Relaxed crystal structures

HfIrSb (F-43m), relaxed in r2SCAN+rVV10:
{"group": "F-43m", "cell": {"a": 6.276}, "sites": [["Hf", "4a", 0, 0, 0], ["Ir", "4c", 0.25, 0.25, 0.25], ["Sb", "4b", 0.5, 0.5, 0.5]]}

RbZnSb (P4/nmm), relaxed in r2SCAN+rVV10:
{"group": "P4/nmm", "origin": 2, "cell": {"a": 4.683, "c": 8.314}, "sites": [["Zn", "2a", 0.75, 0.25, 0], ["Sb", "2c", 0.25, 0.25, 0.1818], ["Rb", "2c", 0.25, 0.25, 0.658]]}

RbZnSb (P63/mmc), relaxed in r2SCAN+rVV10:
{"group": "P6_3/mmc", "cell": {"a": 4.532, "c": 11.104}, "sites": [["Rb", "2a", 0, 0, 0], ["Zn", "2c", "1/3", "2/3", 0.25], ["Sb", "2d", "1/3", "2/3", 0.75]]}

Rb2Zn2SbAs (Pmmn), relaxed in r2SCAN+rVV10:
{"group": "Pmmn", "origin": 2, "cell": {"a": 10.988, "b": 4.372, "c": 7.581}, "sites": [["Rb", "4f", 0.0005, 0.25, 0.257], ["Zn", "2a", 0.25, 0.25, 0.5701], ["Sb", "2a", 0.25, 0.25, 0.9165], ["Zn", "2b", 0.25, 0.75, 0.0995], ["As", "2b", 0.25, 0.75, 0.4185]]}
